Relaxed point defects in Sc4Hf3O12 (P-1)

Each is one defect in a periodic cell, named by the atoms that it adds and removes. Nearby atoms may have rearranged, and its site needn't be the most stable one. Unless it was free, the lattice is the bulk crystal's, which may come from another functional.

Ir in place of one Hf atom (Hf17IrO72Sc24, charge -1), loosely relaxed in r2SCAN:
114
Lattice="-7.1892 6.068 -0.0024 1.984 2.3596 -11.8184 -4.0895 -12.127 0.0025" pbc="T T T"
O -2.863 -8.8 -11.385
O -3.905 -2.739 -11.389
O -7.846 -1.278 -11.372
O -1.684 -1.317 -11.413
O -4.924 3.323 -11.427
O -2.734 4.783 -11.397
Sc -5.787 -1.879 -11.175
Sc 0.362 -1.933 -11.223
Sc -0.675 4.167 -11.183
O -5.932 -4.499 -10.756
O -0.804 1.573 -10.762
Hf -3.87 -4.772 -10.724
Hf -4.883 1.285 -10.719
Hf 1.253 1.278 -10.705
O -6.929 1.583 -10.742
O -3.461 -6.611 -9.935
O -4.48 -0.543 -9.926
O -5.511 5.509 -9.944
Sc -1.708 -7.804 -9.682
Sc -2.739 -1.765 -9.71
Sc -3.773 4.316 -9.7
O -2.458 -3.866 -9.477
O -3.49 2.21 -9.473
O -8.626 -3.848 -9.443
O -6.394 -2.268 -9.18
O -0.253 -2.271 -9.213
O -1.279 3.795 -9.197
Hf -6.694 -4.256 -8.872
Hf -7.724 1.808 -8.875
Hf -1.57 1.8 -8.871
O -7.018 -6.279 -8.472
O -8.052 -0.21 -8.459
O -1.906 -0.216 -8.488
O -4.729 -4.749 -8.408
O -5.759 1.318 -8.396
O 0.4 1.304 -8.421
Sc -6.531 5.27 -8.059
Sc -4.459 -6.843 -8.048
Sc -5.491 -0.766 -8.035
O -2.693 -7.999 -7.766
O -3.724 -1.953 -7.789
O -4.75 4.11 -7.782
O -1.324 -4.102 -6.978
Sc -9.582 -3.826 -7.026
Sc -3.45 -3.837 -7.012
O -2.319 1.967 -6.953
Sc -4.465 2.219 -6.999
O -7.444 -4.092 -6.947
Hf -7.633 -6.694 -6.56
Hf -2.515 -0.632 -6.567
Hf -8.671 -0.575 -6.532
O -5.599 -7.386 -6.379
O -6.646 -1.275 -6.357
O -0.489 -1.328 -6.397
O -3.352 -5.872 -6.323
O -4.366 0.184 -6.34
O -5.402 6.245 -6.348
O -3.867 -9.956 -5.49
O -4.905 -3.902 -5.452
O -2.66 -2.393 -5.452
O -5.932 2.195 -5.47
O -8.792 -2.357 -5.435
O -3.672 3.669 -5.429
Hf -6.752 -3.064 -5.258
Hf -1.623 2.983 -5.256
Hf -0.651 -3.165 -5.237
O -6.959 -5.684 -4.866
O -1.837 0.399 -4.866
O -7.972 0.563 -4.898
Sc 0.288 0.121 -4.81
Sc -4.805 -5.926 -4.739
Sc -5.889 0.148 -4.705
O -4.497 -7.826 -4.031
O -5.557 -1.774 -4.046
O -6.663 4.287 -4.042
Sc -4.866 3.158 -3.779
Sc -2.698 -8.957 -3.736
Sc -3.743 -2.936 -3.729
O -9.7 -5.02 -3.409
O -7.416 -3.504 -3.373
O -1.379 -3.462 -3.355
O -4.538 1.096 -3.404
O -3.57 -5.009 -3.3
O -2.227 2.583 -3.338
Hf -7.744 -5.522 -2.959
Ir -1.569 -5.494 -2.953
Hf -2.586 0.578 -2.939
O -8.055 -7.502 -2.63
O -8.918 -1.463 -2.579
O -2.892 -1.409 -2.604
O -6.763 0.141 -2.521
O -5.814 -5.936 -2.39
O -0.675 0.158 -2.352
Sc -6.633 -1.934 -2.167
Sc -5.496 -8.029 -2.119
Sc -0.457 -1.976 -2.143
O -3.736 -9.201 -1.878
O -4.824 -3.144 -1.879
O -5.882 2.915 -1.895
Hf -4.387 -5.005 -1.171
Hf -5.457 1.067 -1.163
O -8.501 -5.277 -1.063
Hf -10.55 -4.978 -1.101
O -3.395 0.793 -1.066
O -2.37 -5.417 -1.047
Sc -9.644 -1.732 -0.657
Sc -8.657 -7.883 -0.642
Sc -3.537 -1.821 -0.645
O -5.427 -0.957 -0.458
O -6.589 -8.493 -0.444
O -4.404 -7.047 -0.435
O -7.601 -2.425 -0.415
O -1.47 -2.436 -0.43
O -6.451 5.1 -0.417

Ir in place of one Hf atom (Hf17IrO72Sc24, charge +1), loosely relaxed in r2SCAN:
114
Lattice="-7.1892 6.068 -0.0024 1.984 2.3596 -11.8184 -4.0895 -12.127 0.0025" pbc="T T T"
O -2.786 -8.778 -11.53
O -7.846 -1.358 -11.484
O -3.887 -2.736 -11.389
O -1.684 -1.265 -11.385
O -4.919 3.323 -11.378
O -2.713 4.789 -11.384
Sc -5.779 -1.918 -11.168
Sc 0.376 -1.889 -11.182
Sc -0.668 4.164 -11.196
O -5.905 -4.462 -10.763
O -6.957 1.535 -10.759
O -0.749 1.646 -10.764
Hf -3.851 -4.782 -10.701
Hf -4.898 1.274 -10.701
Hf 1.275 1.281 -10.716
O -3.434 -6.639 -9.954
O -4.494 -0.565 -9.934
O -5.506 5.525 -9.945
Sc -1.661 -7.815 -9.694
Sc -2.732 -1.746 -9.689
Sc -3.757 4.306 -9.686
O -2.459 -3.853 -9.451
O -8.62 -3.843 -9.486
O -3.489 2.196 -9.446
O -6.448 -2.251 -9.207
O -0.235 -2.271 -9.202
O -1.291 3.805 -9.201
Hf -6.694 -4.262 -8.879
Hf -7.719 1.81 -8.877
Hf -1.559 1.808 -8.867
O -7.022 -6.27 -8.477
O -8.046 -0.214 -8.489
O -1.886 -0.214 -8.478
O -4.72 -4.755 -8.436
O -5.751 1.316 -8.42
O 0.408 1.307 -8.407
Sc -4.455 -6.847 -8.067
Sc -5.501 -0.774 -8.057
Sc -6.531 5.287 -8.062
O -2.676 -8.012 -7.791
O -3.726 -1.942 -7.781
O -4.754 4.128 -7.779
O -7.452 -4.103 -6.956
O -1.293 -4.118 -6.951
Sc -9.588 -3.826 -7.009
Sc -3.429 -3.835 -7.03
Sc -4.457 2.23 -7.023
O -2.308 1.957 -6.943
Hf -7.645 -6.681 -6.568
Hf -8.676 -0.612 -6.57
Hf -2.523 -0.621 -6.567
O -5.606 -7.364 -6.376
O -6.645 -1.304 -6.379
O -0.482 -1.308 -6.378
O -3.348 -5.88 -6.35
O -4.378 0.19 -6.345
O -5.409 6.256 -6.317
O -4.917 -3.889 -5.475
O -5.945 2.185 -5.467
O -3.869 -9.954 -5.437
O -8.811 -2.384 -5.438
O -2.65 -2.396 -5.446
O -3.679 3.674 -5.441
Hf -6.776 -3.076 -5.255
Hf -0.621 -3.091 -5.256
Hf -1.645 2.995 -5.251
O -6.981 -5.663 -4.854
O -8.002 0.409 -4.867
Sc -4.821 -5.924 -4.812
Sc -5.87 0.131 -4.8
Sc 0.278 0.122 -4.818
O -1.834 0.38 -4.85
O -4.543 -7.808 -4.013
O -5.575 -1.761 -4.036
O -6.618 4.323 -4.028
Sc -3.786 -2.921 -3.76
Sc -4.83 3.146 -3.766
Sc -2.773 -8.98 -3.743
O -3.557 -5.022 -3.382
O -4.57 1.048 -3.405
O -2.293 2.583 -3.353
O -9.753 -5.011 -3.259
O -7.432 -3.489 -3.349
O -1.255 -3.493 -3.348
Hf -7.723 -5.509 -2.957
Hf -2.631 0.58 -2.95
Hf -1.576 -5.507 -2.941
O -7.996 -7.499 -2.625
O -9.068 -1.43 -2.62
O -2.842 -1.424 -2.622
O -6.837 0.151 -2.365
O -5.85 -5.881 -2.31
O -0.665 0.197 -2.31
Sc -5.56 -8.013 -2.118
Sc -6.554 -1.957 -2.121
Sc -7.597 4.108 -2.135
O -3.799 -9.234 -1.869
O -4.79 -3.133 -1.884
O -5.848 2.915 -1.881
Ir -10.566 -5.014 -1.178
O -2.339 -5.278 -1.053
Hf -4.391 -4.978 -1.108
O -3.395 0.778 -1.064
Hf -5.449 1.074 -1.102
O -8.583 -5.35 -1.037
Sc -9.673 -1.826 -0.658
Sc -8.634 -7.852 -0.646
Sc -3.5 -1.786 -0.642
O -6.455 5.129 -0.478
O -6.587 -8.485 -0.428
O -4.376 -7.029 -0.44
O -7.61 -2.447 -0.436
O -1.442 -2.423 -0.427
O -5.411 -0.971 -0.424

Ir in place of one Hf atom (Hf17IrO72Sc24, charge +3, atomic moments summing to 1.8 μB), loosely relaxed in r2SCAN:
114
Lattice="-7.1892 6.068 -0.0024 1.984 2.3596 -11.8184 -4.0895 -12.127 0.0025" pbc="T T T"
O -2.844 -8.804 -11.383
O -3.902 -2.744 -11.37
O -7.843 -1.29 -11.372
O -1.667 -1.32 -11.382
O -4.9 3.326 -11.409
O -2.707 4.788 -11.408
Sc -5.81 -1.917 -11.156
Sc -0.647 4.177 -11.189
Sc 0.421 -1.886 -11.137
O -0.796 1.565 -10.768
O -6.969 1.66 -10.802
O -5.924 -4.464 -10.744
Hf -4.907 1.296 -10.715
Hf 1.26 1.291 -10.685
Hf -3.885 -4.791 -10.639
O -4.494 -0.557 -9.97
O -3.473 -6.633 -9.923
O -5.499 5.501 -9.944
Sc -1.724 -7.828 -9.677
Sc -2.726 -1.74 -9.654
Sc -3.712 4.318 -9.672
O -3.501 2.199 -9.471
O -8.625 -3.858 -9.425
O -2.467 -3.846 -9.413
O -6.404 -2.268 -9.184
O -0.244 -2.271 -9.166
O -1.33 3.797 -9.217
Hf -6.701 -4.255 -8.853
Hf -7.725 1.803 -8.873
Hf -1.568 1.8 -8.891
O -8.062 -0.218 -8.503
O -1.892 -0.214 -8.486
O -5.755 1.3 -8.463
O -6.986 -6.277 -8.433
O -4.715 -4.747 -8.433
O 0.403 1.312 -8.447
Sc -4.527 -6.848 -8.063
Sc -5.507 -0.783 -8.078
Sc -6.507 5.294 -8.071
O -2.711 -8 -7.772
O -3.714 -1.931 -7.754
O -4.745 4.118 -7.79
Sc -4.459 2.23 -7.068
Sc -9.585 -3.841 -7.045
Sc -3.435 -3.84 -7.019
O -2.335 1.919 -6.964
O -1.269 -4.203 -6.891
O -7.452 -4.054 -6.945
Hf -8.726 -0.626 -6.609
Hf -2.508 -0.577 -6.58
Hf -7.659 -6.711 -6.543
O -5.624 -7.397 -6.353
O -3.378 -5.876 -6.357
O -6.665 -1.257 -6.362
O -0.485 -1.296 -6.393
O -4.379 0.194 -6.354
O -5.416 6.251 -6.356
O -3.878 -9.958 -5.462
O -5.969 2.151 -5.48
O -4.924 -3.871 -5.425
O -8.829 -2.376 -5.445
O -2.615 -2.393 -5.415
O -3.701 3.636 -5.443
Hf -6.808 -3.056 -5.256
Hf -0.59 -3.018 -5.302
Hf -1.678 2.925 -5.245
O -6.983 -5.635 -4.873
Sc -5.809 0.138 -4.883
O -1.85 0.436 -4.866
Sc -4.872 -5.99 -4.843
Sc 0.301 0.138 -4.792
O -8.057 0.263 -4.726
O -4.562 -7.85 -4.037
O -5.586 -1.719 -4.003
O -6.637 4.296 -4.028
Sc -2.786 -9.022 -3.817
Sc -3.836 -2.859 -3.81
Sc -4.831 3.137 -3.746
O -3.291 -5.054 -3.633
O -9.684 -5.028 -3.41
O -1.112 -3.638 -3.31
O -7.482 -3.419 -3.328
O -4.658 0.988 -3.327
O -2.323 2.561 -3.325
Hf -7.722 -5.489 -2.952
Ir -1.575 -5.492 -2.965
Hf -2.604 0.543 -2.934
O -9.221 -1.243 -2.664
O -7.981 -7.474 -2.634
O -2.817 -1.484 -2.639
O -5.701 -5.853 -2.448
O -0.68 0.17 -2.365
O -7.045 0.192 -2.264
Sc -5.519 -8.015 -2.134
Sc -6.47 -2.026 -2.093
Sc -7.571 4.138 -2.08
O -3.73 -9.2 -1.888
O -4.764 -3.218 -1.932
O -5.828 2.927 -1.885
O -2.314 -5.142 -1.221
O -8.492 -5.296 -1.06
Hf -10.555 -4.996 -1.114
O -3.361 0.758 -1.052
Hf -5.394 1.12 -1.082
Hf -4.47 -5.009 -0.992
Sc -8.61 -7.83 -0.643
Sc -9.696 -1.87 -0.582
Sc -3.473 -1.82 -0.64
O -7.645 -2.406 -0.474
O -5.419 -0.976 -0.507
O -6.559 -8.454 -0.422
O -4.351 -7.009 -0.405
O -1.445 -2.431 -0.417
O -6.446 5.097 -0.44

Ir in place of one Hf atom (Hf17IrO72Sc24, charge -3), loosely relaxed in r2SCAN:
114
Lattice="-7.1892 6.068 -0.0024 1.984 2.3596 -11.8184 -4.0895 -12.127 0.0025" pbc="T T T"
O -2.87 -8.811 -11.417
O -3.92 -2.733 -11.444
O -7.846 -1.292 -11.432
O -1.688 -1.29 -11.371
O -2.721 4.784 -11.38
O -4.903 3.356 -11.34
Sc -5.776 -1.873 -11.198
Sc 0.357 -1.931 -11.155
Sc -0.67 4.167 -11.178
O -5.932 -4.556 -10.781
O -0.8 1.601 -10.751
O -6.946 1.662 -10.814
Hf -3.881 -4.773 -10.727
Hf -4.905 1.318 -10.663
Hf 1.25 1.302 -10.676
O -3.478 -6.626 -10.025
O -4.462 -0.524 -9.939
O -5.525 5.53 -9.93
Sc -1.73 -7.76 -9.698
Sc -2.753 -1.742 -9.685
Sc -3.776 4.33 -9.686
O -2.433 -3.814 -9.603
O -8.59 -3.807 -9.479
O -3.469 2.232 -9.428
O -6.198 -2.372 -9.241
O -0.229 -2.287 -9.183
O -1.234 3.802 -9.184
Hf -6.68 -4.277 -8.896
Hf -0.57 -4.314 -8.914
O -7.625 -0.325 -8.822
Hf -1.538 1.829 -8.844
O -7.016 -6.285 -8.513
O -4.699 -4.748 -8.471
O -1.863 -0.211 -8.457
O -5.734 1.392 -8.481
O 0.43 1.335 -8.435
Sc -5.586 -0.774 -8.074
Sc -4.395 -6.799 -8.021
Sc -6.558 5.284 -8.044
O -2.668 -7.987 -7.795
O -3.676 -1.999 -7.781
O -4.753 4.164 -7.789
Ir -1.857 -6.135 -7.33
Sc -4.444 2.257 -7.079
O -7.39 -4.198 -6.961
O -1.295 -4.11 -6.977
Sc -3.459 -3.925 -6.982
O -2.31 2.035 -6.957
Sc -9.533 -3.781 -6.942
Hf -7.648 -6.614 -6.583
Hf -2.52 -0.737 -6.575
O -5.645 -7.34 -6.396
O -0.484 -1.363 -6.377
O -4.33 0.215 -6.438
O -6.477 -1.382 -6.348
O -5.445 6.264 -6.335
O -3.467 -5.872 -6.138
O -3.973 -9.995 -5.454
O -5.872 2.232 -5.545
O -4.943 -3.875 -5.381
O -2.634 -2.472 -5.409
O -3.699 3.732 -5.443
O -8.8 -2.759 -5.341
Hf -1.686 3.055 -5.282
Hf -0.618 -3.232 -5.164
Hf -6.801 -3.018 -5.248
Sc -5.861 0.12 -4.948
O -1.898 0.297 -4.868
O -7.017 -5.688 -4.839
Sc 0.243 0.085 -4.805
Sc -4.867 -5.899 -4.716
O -7.811 0.731 -4.732
O -4.583 -7.827 -4.031
O -5.582 -1.696 -3.97
O -6.642 4.251 -4.021
Sc -2.834 -9.009 -3.793
Sc -4.816 3.126 -3.788
Sc -3.815 -2.922 -3.732
O -9.728 -5.037 -3.371
O -4.632 1.032 -3.409
O -2.34 2.568 -3.386
O -3.571 -5.013 -3.308
O -7.3 -3.508 -3.236
O -1.36 -3.429 -3.233
Hf -1.563 -5.51 -2.96
Hf -2.654 0.551 -2.97
Hf -7.742 -5.481 -2.946
O -9.094 -1.432 -2.661
O -8.032 -7.499 -2.632
O -2.962 -1.407 -2.592
O -5.814 -5.931 -2.373
O -0.716 0.142 -2.379
O -6.918 0.14 -2.179
Sc -5.556 -8.027 -2.14
Sc -6.535 -1.942 -2.093
Sc -7.608 4.115 -2.101
O -3.824 -9.234 -1.88
O -5.852 2.904 -1.879
O -4.806 -3.142 -1.839
O -2.347 -5.27 -1.054
Hf -10.567 -5 -1.129
Hf -4.389 -5 -1.136
O -3.391 0.808 -1.074
Hf -5.447 1.073 -1.09
O -8.516 -5.314 -1.046
Sc -8.643 -7.877 -0.664
Sc -9.667 -1.802 -0.665
Sc -3.514 -1.816 -0.614
O -6.596 -8.496 -0.472
O -4.383 -7.043 -0.46
O -7.621 -2.394 -0.409
O -1.465 -2.412 -0.403
O -5.387 -0.96 -0.369
O -6.454 5.093 -0.431

Ir in place of one Hf atom (Hf17IrO72Sc24, charge -2, atomic moments summing to 0.9 μB), loosely relaxed in r2SCAN:
114
Lattice="-7.1892 6.068 -0.0024 1.984 2.3596 -11.8184 -4.0895 -12.127 0.0025" pbc="T T T"
O -2.859 -8.822 -11.426
O -3.902 -2.729 -11.358
O -7.842 -1.291 -11.422
O -1.703 -1.293 -11.375
O -4.912 3.358 -11.439
O -2.711 4.775 -11.403
Sc -5.793 -1.882 -11.189
Sc 0.356 -1.931 -11.197
Sc -0.634 4.147 -11.175
O -5.914 -4.517 -10.782
O -0.8 1.586 -10.759
O -6.935 1.725 -10.831
Hf -3.857 -4.785 -10.681
Hf -4.91 1.324 -10.713
Hf 1.257 1.302 -10.705
O -5.511 5.529 -9.958
O -3.358 -6.616 -9.923
O -4.566 -0.523 -9.921
Sc -2.81 -1.724 -9.682
Sc -3.805 4.33 -9.732
Sc -8.764 -1.704 -9.61
O -3.456 2.246 -9.528
O -8.623 -3.859 -9.426
O -2.479 -3.83 -9.435
O -6.411 -2.324 -9.219
O -0.226 -2.218 -9.227
O -1.174 3.786 -9.18
Hf -6.681 -4.31 -8.902
Hf -0.534 -4.234 -8.884
Hf -1.564 1.817 -8.869
O -7.744 -0.165 -8.787
O -7.031 -6.311 -8.545
O -4.702 -4.782 -8.475
O -1.949 -0.196 -8.491
O -5.722 1.437 -8.461
O 0.39 1.295 -8.416
Sc -5.741 -0.704 -8.08
Sc -6.539 5.283 -8.056
Sc -4.33 -6.857 -8.046
O -3.774 -1.93 -7.785
O -4.75 4.151 -7.791
O -2.584 -7.99 -7.683
Sc -3.393 -3.808 -7.091
O -7.363 -4.258 -6.971
Sc -9.528 -3.857 -7.008
O -1.279 -3.856 -7.044
O -2.382 1.981 -6.969
Sc -4.491 2.27 -7.016
Hf -7.621 -6.613 -6.598
Hf -2.583 -0.623 -6.589
O -5.602 -7.363 -6.423
O -3.378 -5.815 -6.386
O -0.511 -1.242 -6.371
O -4.456 0.196 -6.376
O -6.743 -1.368 -6.3
O -5.41 6.247 -6.322
Ir -8.816 -0.73 -6.173
O -3.971 -9.97 -5.491
O -4.875 -3.892 -5.497
O -5.913 2.232 -5.467
O -2.664 -2.363 -5.43
O -3.693 3.738 -5.434
Hf -0.635 -3.104 -5.255
O -8.765 -2.913 -5.318
Hf -1.706 3.001 -5.269
Hf -6.745 -3.149 -5.217
Sc -4.779 -5.937 -4.884
O -1.92 0.41 -4.881
O -7.942 0.676 -4.917
O -6.933 -5.657 -4.846
Sc -5.886 0.128 -4.824
Sc 0.248 0.135 -4.805
O -4.624 -7.818 -4.033
O -5.535 -1.756 -4.036
O -6.639 4.309 -4.036
Sc -2.872 -8.978 -3.791
Sc -3.764 -2.938 -3.761
Sc -4.84 3.152 -3.773
O -9.707 -5.005 -3.368
O -3.593 -5.047 -3.404
O -4.603 1.046 -3.39
O -2.327 2.575 -3.354
O -1.324 -3.479 -3.332
O -7.223 -3.541 -3.239
Hf -1.618 -5.562 -3.042
Hf -2.625 0.559 -2.956
Hf -7.725 -5.498 -2.941
O -8 -7.513 -2.607
O -9.064 -1.479 -2.633
O -2.889 -1.426 -2.612
O -6.87 0.139 -2.409
O -0.692 0.152 -2.403
O -5.84 -5.931 -2.263
Sc -5.58 -8.014 -2.12
Sc -6.525 -1.952 -2.12
Sc -0.447 -1.962 -2.14
O -3.836 -9.219 -1.876
O -4.768 -3.143 -1.867
O -5.864 2.914 -1.899
Hf -5.443 1.073 -1.151
O -8.506 -5.297 -1.054
O -2.354 -5.247 -1.137
Hf -10.558 -4.992 -1.136
Hf -4.403 -4.994 -1.108
O -3.387 0.786 -1.07
Sc -8.64 -7.881 -0.642
Sc -9.67 -1.81 -0.642
Sc -3.509 -1.82 -0.635
O -5.413 -0.961 -0.45
O -6.562 -8.508 -0.407
O -4.357 -7.023 -0.389
O -7.614 -2.397 -0.425
O -1.469 -2.414 -0.431
O -6.447 5.092 -0.44

Ir in place of one Hf atom (Hf17IrO72Sc24, atomic moments summing to 1 μB), loosely relaxed in r2SCAN:
114
Lattice="-7.1892 6.068 -0.0024 1.984 2.3596 -11.8184 -4.0895 -12.127 0.0025" pbc="T T T"
O -2.849 -8.799 -11.392
O -3.89 -2.723 -11.369
O -7.847 -1.255 -11.394
O -1.687 -1.29 -11.385
O -4.932 3.328 -11.427
O -2.726 4.779 -11.401
Sc -5.795 -1.88 -11.189
Sc 0.367 -1.898 -11.193
Sc -0.653 4.172 -11.177
O -5.923 -4.464 -10.757
O -6.962 1.594 -10.752
O -0.794 1.575 -10.76
Hf -3.866 -4.769 -10.684
Hf -4.909 1.296 -10.718
Hf 1.26 1.29 -10.72
O -5.522 5.52 -9.953
O -3.419 -6.611 -9.933
O -4.531 -0.548 -9.932
Sc -8.824 -1.748 -9.664
Sc -2.766 -1.73 -9.691
Sc -3.785 4.324 -9.712
O -8.617 -3.871 -9.469
O -3.492 2.224 -9.494
O -2.482 -3.833 -9.415
O -6.505 -2.232 -9.211
O -0.232 -2.247 -9.207
O -1.25 3.796 -9.195
Hf -6.699 -4.259 -8.878
Hf -1.579 1.813 -8.884
Hf -0.539 -4.224 -8.843
O -7.035 -6.273 -8.51
O -1.922 -0.201 -8.494
O -4.726 -4.748 -8.436
O -8.109 -0.141 -8.367
O -5.759 1.329 -8.427
O 0.39 1.31 -8.41
Sc -4.415 -6.837 -8.07
Sc -6.533 5.298 -8.065
Sc -5.555 -0.771 -8.043
O -2.656 -8.057 -7.795
O -3.761 -1.92 -7.784
O -4.758 4.137 -7.783
Sc -3.373 -3.815 -7.086
Sc -9.595 -3.864 -7.01
O -1.27 -3.836 -6.987
O -2.381 1.943 -6.964
Sc -4.509 2.248 -7.008
O -7.464 -4.181 -6.949
Hf -7.632 -6.641 -6.582
Hf -2.554 -0.56 -6.574
Ir -8.67 -0.812 -6.529
O -5.614 -7.369 -6.403
O -3.288 -5.929 -6.423
O -6.684 -1.451 -6.404
O -0.498 -1.19 -6.364
O -4.442 0.188 -6.346
O -5.41 6.253 -6.324
O -3.908 -9.937 -5.481
O -4.858 -3.92 -5.526
O -8.803 -2.465 -5.362
O -2.664 -2.3 -5.424
O -5.977 2.189 -5.447
O -3.698 3.701 -5.438
Hf -0.614 -2.97 -5.282
Hf -1.695 2.97 -5.255
Hf -6.738 -3.194 -5.233
O -8.012 0.272 -4.951
Sc -4.772 -5.954 -4.873
O -6.927 -5.611 -4.864
O -1.877 0.478 -4.873
Sc -5.894 0.105 -4.789
Sc 0.273 0.172 -4.78
O -5.546 -1.797 -4.069
O -4.586 -7.822 -4.038
O -6.6 4.35 -4.033
Sc -3.757 -2.934 -3.779
Sc -4.836 3.141 -3.761
Sc -2.834 -8.978 -3.738
O -9.691 -4.979 -3.394
O -3.551 -5.041 -3.43
O -1.25 -3.517 -3.404
O -4.586 1.038 -3.397
O -7.347 -3.506 -3.303
O -2.317 2.59 -3.336
Hf -1.587 -5.533 -2.998
Hf -7.724 -5.503 -2.935
Hf -2.616 0.564 -2.947
O -8.008 -7.497 -2.611
O -9.079 -1.443 -2.634
O -2.851 -1.439 -2.623
O -6.834 0.143 -2.441
O -0.675 0.169 -2.395
O -5.825 -5.906 -2.301
Sc -5.57 -7.999 -2.117
Sc -6.534 -1.963 -2.139
Sc -7.615 4.117 -2.145
O -3.819 -9.208 -1.868
O -4.776 -3.149 -1.889
O -5.86 2.912 -1.897
O -8.518 -5.277 -1.058
O -2.34 -5.29 -1.1
Hf -10.569 -4.978 -1.117
Hf -4.401 -4.992 -1.104
O -3.383 0.779 -1.062
Hf -5.439 1.07 -1.14
Sc -8.645 -7.87 -0.634
Sc -9.677 -1.783 -0.643
Sc -3.509 -1.813 -0.647
O -5.416 -0.966 -0.456
O -6.458 5.099 -0.454
O -6.585 -8.479 -0.411
O -4.376 -7.02 -0.399
O -7.613 -2.405 -0.445
O -1.459 -2.427 -0.444

Ir in place of one Hf atom (Hf17IrO72Sc24, charge +2, atomic moments summing to 2.8 μB), loosely relaxed in r2SCAN:
114
Lattice="-7.1892 6.068 -0.0024 1.984 2.3596 -11.8184 -4.0895 -12.127 0.0025" pbc="T T T"
O -2.846 -8.802 -11.383
O -3.89 -2.74 -11.394
O -7.842 -1.283 -11.377
O -1.665 -1.321 -11.392
O -4.899 3.329 -11.396
O -2.71 4.787 -11.407
Sc -5.795 -1.912 -11.166
Sc -0.652 4.176 -11.186
Sc 0.417 -1.889 -11.149
O -5.916 -4.465 -10.751
O -6.963 1.637 -10.792
O -0.799 1.567 -10.765
Hf -3.872 -4.781 -10.671
Hf -4.9 1.293 -10.72
Hf 1.256 1.289 -10.685
O -4.488 -0.555 -9.961
O -3.47 -6.622 -9.929
O -5.505 5.505 -9.94
Sc -1.718 -7.82 -9.68
Sc -2.725 -1.745 -9.672
Sc -3.728 4.312 -9.682
O -3.498 2.196 -9.466
O -8.624 -3.853 -9.429
O -2.461 -3.849 -9.435
O -6.401 -2.265 -9.189
O -0.244 -2.273 -9.176
O -1.318 3.796 -9.211
Hf -6.695 -4.253 -8.859
Hf -7.725 1.802 -8.875
Hf -1.569 1.799 -8.885
O -8.06 -0.217 -8.495
O -1.887 -0.219 -8.48
O -6.991 -6.277 -8.446
O -4.718 -4.742 -8.427
O -5.756 1.301 -8.45
O 0.404 1.311 -8.441
Sc -4.513 -6.84 -8.06
Sc -5.503 -0.783 -8.07
Sc -6.517 5.289 -8.066
O -2.706 -7.998 -7.773
O -3.716 -1.938 -7.764
O -4.746 4.114 -7.789
Sc -9.581 -3.836 -7.046
Sc -3.44 -3.841 -7.014
O -2.335 1.931 -6.959
Sc -4.465 2.225 -7.049
O -1.279 -4.186 -6.906
O -7.448 -4.059 -6.949
Hf -7.652 -6.703 -6.55
Hf -8.719 -0.615 -6.595
Hf -2.514 -0.598 -6.575
O -5.621 -7.39 -6.358
O -3.377 -5.878 -6.353
O -6.663 -1.257 -6.359
O -0.487 -1.316 -6.386
O -5.416 6.249 -6.357
O -4.38 0.188 -6.342
O -3.878 -9.957 -5.469
O -5.969 2.155 -5.476
O -4.923 -3.877 -5.432
O -8.824 -2.373 -5.445
O -2.627 -2.397 -5.419
O -3.698 3.645 -5.441
Hf -6.798 -3.057 -5.253
Hf -0.61 -3.054 -5.277
Hf -1.668 2.941 -5.248
O -6.981 -5.639 -4.874
O -1.846 0.423 -4.868
Sc -4.857 -5.97 -4.819
Sc -5.827 0.135 -4.844
Sc 0.296 0.132 -4.796
O -8.055 0.316 -4.746
O -4.554 -7.844 -4.039
O -5.581 -1.733 -4.011
O -6.643 4.291 -4.027
Sc -2.782 -9.015 -3.812
Sc -3.819 -2.892 -3.79
Sc -4.836 3.137 -3.75
O -3.369 -5.043 -3.524
O -9.69 -5.027 -3.414
O -1.166 -3.613 -3.3
O -7.471 -3.429 -3.333
O -4.626 1.009 -3.345
O -2.304 2.564 -3.331
Hf -7.727 -5.491 -2.954
Ir -1.574 -5.496 -2.95
Hf -2.604 0.547 -2.937
O -9.16 -1.275 -2.673
O -8 -7.478 -2.637
O -2.838 -1.472 -2.634
O -5.737 -5.873 -2.435
O -0.679 0.164 -2.361
O -6.987 0.181 -2.305
Sc -5.515 -8.015 -2.137
Sc -6.502 -1.989 -2.103
Sc -7.577 4.13 -2.084
O -3.728 -9.2 -1.891
O -4.789 -3.194 -1.918
O -5.831 2.927 -1.883
O -2.305 -5.179 -1.186
O -8.498 -5.294 -1.063
Hf -10.556 -4.992 -1.112
Hf -4.443 -5.002 -1.054
O -3.369 0.765 -1.055
Hf -5.413 1.106 -1.097
Sc -8.616 -7.839 -0.646
Sc -9.679 -1.853 -0.602
Sc -3.486 -1.82 -0.641
O -7.636 -2.416 -0.464
O -5.415 -0.973 -0.489
O -6.562 -8.461 -0.431
O -4.35 -7.013 -0.425
O -1.448 -2.427 -0.418
O -6.445 5.098 -0.434
